Relaxed structures: P-4m2 AlInAs2(100) [zincblende (110)] on Im-3 IrAs3(110)

2 cells of AlInAs2(100) on 1 of IrAs3(110), with [01-1] along [1-1-1]; the film is strained by +2.6% and +1.8% in the plane and −1.3% along its normal. The learned potential PET-MAD placed the film on the substrate, for up to three pairs of terminations. DFT then relaxed up to 6 Å on each side of the interface, with the rest of the substrate held and the rest of the film rigid, and the same atoms of each slab alone.

The interface (12 Al, 72 As, 12 In and 16 Ir atoms), relaxed in r2SCAN+rVV10:
112
Lattice="7.3547 0 0 -2.4516 6.9341 0 0 0 60.48" pbc="T T F"
Ir 3.688 0.1 6.644
As 2.456 2.018 7.156
As 4.208 3.751 7.224
As 0.09 5.174 7.476
As 4.979 0.222 8.541
As 6.2 2.348 8.474
As -1.398 6.207 9.219
Ir 1.21 1.759 9.287
Ir 3.728 5.164 9.312
As 1.498 4.181 9.362
As 3.383 1.268 10.271
As 4.817 3.272 10.322
As 0.047 5.165 11.093
As 0.03 1.555 11.443
As 3.457 6.378 11.452
Ir 3.677 0 12.332
Ir -1.226 3.467 12.332
As 1.458 0.552 13.204
As 4.869 5.375 13.204
As 4.869 1.758 13.548
As 0.035 3.666 14.42
As 1.458 5.679 14.42
Ir 1.226 1.734 15.335
As 3.445 2.765 15.292
Ir 3.677 5.2 15.335
As 6.362 0.702 15.377
As -1.458 4.722 16.249
As -0.035 6.735 16.249
As 4.938 1.709 17.121
As 0.993 2.915 17.465
As 2.486 5.026 17.465
Ir 3.677 0 18.337
Ir -1.226 3.467 18.337
As 2.417 1.908 19.209
As 3.91 4.019 19.209
As -0.035 5.225 19.553
As 4.938 0.199 20.425
As 6.362 2.212 20.425
Ir 1.226 1.734 21.34
Ir 3.677 5.2 21.34
As -1.458 6.232 21.297
As 1.458 4.169 21.382
As 3.445 1.255 22.254
As 4.869 3.268 22.254
As 0.035 5.176 23.126
As 0.035 1.559 23.47
As 3.445 6.382 23.47
Ir 3.677 0 24.342
Ir -1.226 3.467 24.342
As 1.452 0.542 25.217
As 4.849 5.372 25.218
As 4.867 1.756 25.567
As 0.076 3.626 26.398
As 1.449 5.665 26.434
Ir 1.242 1.702 27.347
As 3.436 2.777 27.293
As 6.36 0.707 27.418
Ir 3.645 5.205 27.363
As -1.435 4.731 28.113
As -0.006 6.71 28.242
As 4.952 1.827 29.074
As 1.106 2.779 29.568
As 2.526 4.941 29.63
Ir -1.069 3.697 30.194
Al 0.276 5.705 30.82
As 4.346 4.805 31.228
As 2.108 1.315 31.326
Al 4.328 2.364 31.483
As 5.786 1.653 33.34
In 0.922 2.566 33.321
As 0.913 5.212 33.265
In 3.417 5.947 33.429
As 2.314 1.552 35.329
Al -0.202 5.975 35.332
Al 4.643 2.484 35.365
As 4.847 4.986 35.375
As 5.817 1.683 37.391
In 0.99 2.491 37.394
As 0.914 5.15 37.391
In 3.442 5.958 37.394
As 2.349 1.527 39.436
Al 4.669 2.488 39.434
As 4.8 4.994 39.436
Al -0.234 5.955 39.434
As 5.817 1.683 41.476
In 0.99 2.491 41.479
As 0.914 5.15 41.476
In 3.442 5.958 41.479
As 2.349 1.527 43.521
Al 4.669 2.488 43.519
As 4.8 4.994 43.521
Al -0.234 5.955 43.519
As 5.817 1.683 45.561
In 0.99 2.491 45.564
As 0.914 5.15 45.561
In 3.442 5.958 45.564
As 2.349 1.527 47.606
Al 4.669 2.488 47.604
As 4.8 4.994 47.606
Al -0.234 5.955 47.604
In 0.979 2.498 49.624
In 3.43 5.965 49.624
As 5.794 1.695 49.657
As 0.891 5.162 49.657
As 2.349 1.529 51.702
Al 4.667 2.491 51.749
As 4.801 4.996 51.702
Al -0.237 5.958 51.749
In 0.63 2.743 53.24
In 3.081 6.21 53.24
As 5.657 1.789 53.886
As 0.754 5.256 53.886

The strained slab of P-4m2 AlInAs2(100) [zincblende (110)] alone (12 Al, 24 As and 12 In atoms), relaxed in r2SCAN+rVV10:
48
Lattice="7.3547 0 0 -2.4516 6.9341 0 0 0 36" pbc="T T F"
As 2.18 1.516 6.549
As 4.631 4.983 6.549
Al 4.274 2.635 7.283
Al -0.629 6.102 7.283
In 0.946 2.389 8.736
In 3.398 5.856 8.736
As 5.776 1.574 8.894
As 0.873 5.041 8.894
As 2.257 1.462 10.865
Al 4.598 2.407 10.919
As 4.708 4.929 10.865
Al -0.305 5.874 10.919
As 5.75 1.594 12.939
In 0.923 2.402 12.941
As 0.847 5.061 12.939
In 3.374 5.869 12.941
As 2.281 1.439 14.983
Al 4.602 2.4 14.982
As 4.733 4.906 14.983
Al -0.301 5.867 14.982
As 5.75 1.594 17.024
In 0.923 2.402 17.027
As 0.847 5.061 17.024
In 3.374 5.869 17.027
As 2.281 1.439 19.069
Al 4.602 2.4 19.067
As 4.733 4.906 19.069
Al -0.301 5.867 19.067
As 5.75 1.594 21.109
In 0.923 2.402 21.112
As 0.847 5.061 21.109
In 3.374 5.869 21.112
As 2.281 1.439 23.154
Al 4.602 2.4 23.152
As 4.733 4.906 23.154
Al -0.301 5.867 23.152
As 5.727 1.607 25.205
In 0.911 2.41 25.172
As 0.824 5.074 25.205
In 3.363 5.877 25.172
As 2.282 1.441 27.25
Al 4.599 2.403 27.297
As 4.733 4.908 27.25
Al -0.304 5.87 27.297
In 0.562 2.654 28.788
In 3.014 6.121 28.788
As 5.589 1.701 29.434
As 0.686 5.168 29.434

The interface (12 Al, 72 As, 12 In and 16 Ir atoms), relaxed in r2SCAN+rVV10:
112
Lattice="7.3547 0 0 -2.4516 6.9341 0 0 0 60.48" pbc="T T F"
Ir 3.688 0.1 6.523
As 2.456 2.018 7.036
As 4.208 3.751 7.103
As 0.09 5.174 7.355
As 4.979 0.222 8.42
As 6.2 2.348 8.353
As -1.398 6.207 9.098
Ir 1.21 1.759 9.166
As 1.498 4.181 9.241
Ir 3.728 5.164 9.191
As 3.383 1.268 10.15
As 4.817 3.272 10.201
As 0.047 5.165 10.972
As 0.03 1.555 11.322
As 3.457 6.378 11.331
Ir 3.677 0 12.211
Ir -1.226 3.467 12.211
As 1.458 0.552 13.083
As 4.869 5.375 13.083
As 4.869 1.758 13.427
As 0.035 3.666 14.299
As 1.458 5.679 14.299
Ir 1.226 1.734 15.214
As 3.445 2.765 15.171
Ir 3.677 5.2 15.214
As 6.362 0.702 15.256
As -1.458 4.722 16.128
As -0.035 6.735 16.128
As 4.938 1.709 17
As 0.993 2.915 17.344
As 2.486 5.026 17.344
Ir 3.677 0 18.216
Ir -1.226 3.467 18.216
As 2.417 1.908 19.088
As 3.91 4.019 19.088
As -0.035 5.225 19.433
As 4.938 0.199 20.304
As 6.362 2.212 20.304
Ir 1.226 1.734 21.219
Ir 3.677 5.2 21.219
As -1.458 6.232 21.176
As 1.458 4.169 21.261
As 3.445 1.255 22.133
As 4.869 3.268 22.133
As 0.035 5.176 23.005
As 0.035 1.559 23.349
As 3.445 6.382 23.349
Ir 3.677 0 24.221
Ir -1.226 3.467 24.221
As 1.449 0.544 25.103
As 4.848 5.373 25.102
As 4.862 1.759 25.44
As 0.069 3.639 26.279
As 1.449 5.67 26.317
Ir 1.231 1.706 27.235
As 3.421 2.781 27.167
As 6.346 0.71 27.292
Ir 3.651 5.204 27.252
As -1.423 4.747 27.988
As 0.016 6.737 28.119
As 4.933 1.834 28.938
As 1.05 2.787 29.465
As 2.558 4.941 29.544
Ir -1.139 3.632 30.042
In 0.24 5.687 30.953
As 4.383 4.816 31.173
As 1.917 1.355 31.348
In 4.362 2.17 31.617
As 1.171 4.813 33.329
As 6.024 1.208 33.382
Al 0.923 2.32 33.374
Al 3.489 5.623 33.383
As 2.115 1.437 35.368
In 4.653 2.211 35.404
As 4.659 4.863 35.404
In -0.193 5.722 35.372
As 6.041 1.269 37.425
Al 1.007 2.23 37.423
As 1.138 4.736 37.425
Al 3.459 5.697 37.423
As 2.155 1.424 39.466
In 4.683 2.232 39.468
As 4.607 4.891 39.466
In -0.221 5.699 39.468
As 6.041 1.269 41.51
Al 1.007 2.23 41.509
As 1.138 4.736 41.51
Al 3.459 5.697 41.509
As 2.155 1.424 43.551
In 4.683 2.232 43.553
As 4.607 4.891 43.551
In -0.221 5.699 43.553
As 6.041 1.269 45.595
Al 1.007 2.23 45.594
As 1.138 4.736 45.595
Al 3.459 5.697 45.594
As 2.155 1.424 47.636
In 4.683 2.232 47.638
As 4.607 4.891 47.636
In -0.221 5.699 47.638
As 6.024 1.289 49.705
Al 0.998 2.242 49.655
As 1.121 4.756 49.705
Al 3.45 5.709 49.655
As 2.18 1.407 51.677
As 4.632 4.874 51.677
In 4.704 2.222 51.832
In -0.199 5.689 51.832
Al 0.689 2.456 53.292
Al 3.14 5.923 53.292
As 5.945 1.34 54.013
As 1.042 4.807 54.013

The strained slab of P-4m2 AlInAs2(100) [zincblende (110)] alone (12 Al, 24 As and 12 In atoms), relaxed in r2SCAN+rVV10:
48
Lattice="7.3547 0 0 -2.4516 6.9341 0 0 0 36" pbc="T T F"
As 1.882 1.464 6.572
As 4.334 4.931 6.572
In 4.213 2.416 7.2
In -0.689 5.883 7.2
As 5.925 1.205 8.744
Al 0.897 2.16 8.709
As 1.021 4.672 8.744
Al 3.349 5.627 8.709
As 2.014 1.37 10.798
In 4.559 2.171 10.818
As 4.466 4.837 10.797
In -0.344 5.638 10.818
As 5.919 1.207 12.849
Al 0.885 2.168 12.847
As 1.016 4.674 12.849
Al 3.337 5.635 12.847
As 2.033 1.362 14.89
In 4.561 2.17 14.892
As 4.485 4.829 14.89
In -0.342 5.637 14.892
As 5.919 1.207 16.934
Al 0.885 2.168 16.933
As 1.016 4.674 16.934
Al 3.337 5.635 16.933
As 2.033 1.362 18.975
In 4.561 2.17 18.977
As 4.485 4.829 18.975
In -0.342 5.637 18.977
As 5.919 1.207 21.019
Al 0.885 2.168 21.017
As 1.016 4.674 21.019
Al 3.337 5.635 21.017
As 2.033 1.362 23.06
In 4.561 2.17 23.062
As 4.485 4.829 23.06
In -0.342 5.637 23.062
As 5.902 1.227 25.129
Al 0.876 2.18 25.079
As 0.999 4.694 25.129
Al 3.328 5.647 25.079
As 2.058 1.345 27.101
As 4.51 4.812 27.101
In 4.582 2.16 27.255
In -0.321 5.627 27.255
Al 0.567 2.393 28.716
Al 3.019 5.861 28.716
As 5.823 1.278 29.436
As 0.92 4.745 29.436

The interface (12 Al, 72 As, 12 In and 16 Ir atoms), relaxed in r2SCAN+rVV10:
112
Lattice="7.3547 0 0 -2.4516 6.9341 0 0 0 61.44" pbc="T T F"
As 1.724 3.835 7.027
Ir 3.681 5.108 6.962
As 3.158 1.511 7.743
As 4.76 3.237 7.786
As 0.355 4.961 8.624
As 0.091 1.532 8.724
As 3.431 6.472 8.855
Ir 3.649 0.026 9.719
Ir -1.178 3.45 9.735
As 1.409 0.552 10.556
As 4.884 5.376 10.578
As 4.877 1.761 10.932
As 0.047 3.671 11.818
As 1.456 5.69 11.807
As 6.362 0.702 12.747
Ir 1.226 1.734 12.705
As 3.445 2.765 12.662
Ir 3.677 5.2 12.705
As -1.458 4.722 13.619
As -0.035 6.735 13.619
As 4.938 1.709 14.491
As 0.993 2.915 14.835
As 2.486 5.026 14.835
Ir 3.677 0 15.707
Ir -1.226 3.467 15.707
As 2.417 1.908 16.579
As 3.91 4.019 16.579
As -0.035 5.225 16.924
As 4.938 0.199 17.795
As 6.362 2.212 17.795
Ir 1.226 1.734 18.71
Ir 3.677 5.2 18.71
As -1.458 6.232 18.667
As 1.458 4.169 18.752
As 3.445 1.255 19.624
As 4.869 3.268 19.624
As 0.035 5.176 20.496
As 0.035 1.559 20.84
As 3.445 6.382 20.84
Ir 3.677 0 21.712
Ir -1.226 3.467 21.712
As 1.458 0.552 22.584
As 4.869 5.375 22.584
As 4.869 1.758 22.929
As 0.035 3.666 23.8
As 1.458 5.679 23.8
Ir 1.226 1.734 24.715
As 3.445 2.765 24.672
Ir 3.677 5.2 24.715
As 6.362 0.702 24.757
As -1.458 4.733 25.612
As -0.03 6.739 25.63
As 4.954 1.729 26.501
As 0.984 2.943 26.841
As 2.516 5.004 26.871
Ir 3.691 0.006 27.715
Ir -1.241 3.511 27.693
As 2.467 1.979 28.543
As 3.911 4.036 28.667
As -0.235 5.423 28.948
As 4.972 0.209 29.803
As 6.329 2.366 29.854
As -2.321 6.575 29.862
Ir 1.217 1.715 30.509
Al 0.487 6.731 31.604
Al 5.28 3.282 31.899
As 2.994 2.363 31.956
As -1.853 5.741 32.062
As 1.463 5.978 33.819
As 6.395 2.489 33.947
In 1.536 3.342 33.925
In 3.948 6.79 33.925
As 2.932 2.374 35.935
As -1.973 5.848 35.922
Al 0.36 6.797 35.898
Al 5.244 3.345 35.95
As 6.403 2.527 37.969
In 1.576 3.335 37.971
As 1.5 5.994 37.969
In 4.027 6.802 37.971
As 2.934 2.372 40.013
Al 5.255 3.332 40.012
As -1.969 5.839 40.013
Al 0.352 6.799 40.012
As 6.403 2.527 42.054
In 1.576 3.335 42.056
As 1.5 5.994 42.054
In 4.027 6.802 42.056
As 2.934 2.372 44.098
Al 5.255 3.332 44.097
As -1.969 5.839 44.098
Al 0.352 6.799 44.097
As 6.403 2.527 46.139
In 1.576 3.335 46.142
As 1.5 5.994 46.139
In 4.027 6.802 46.142
As 2.934 2.372 48.183
Al 5.255 3.332 48.182
As -1.969 5.839 48.183
Al 0.352 6.799 48.182
As 6.38 2.539 50.235
In 1.564 3.343 50.201
As 1.477 6.006 50.235
In 4.016 6.81 50.201
As 2.935 2.374 52.28
Al 5.252 3.336 52.327
As -1.968 5.841 52.28
Al 0.349 6.803 52.327
In 6.118 0.12 53.818
In 1.215 3.587 53.818
As 6.242 2.634 54.464
As 1.339 6.101 54.464
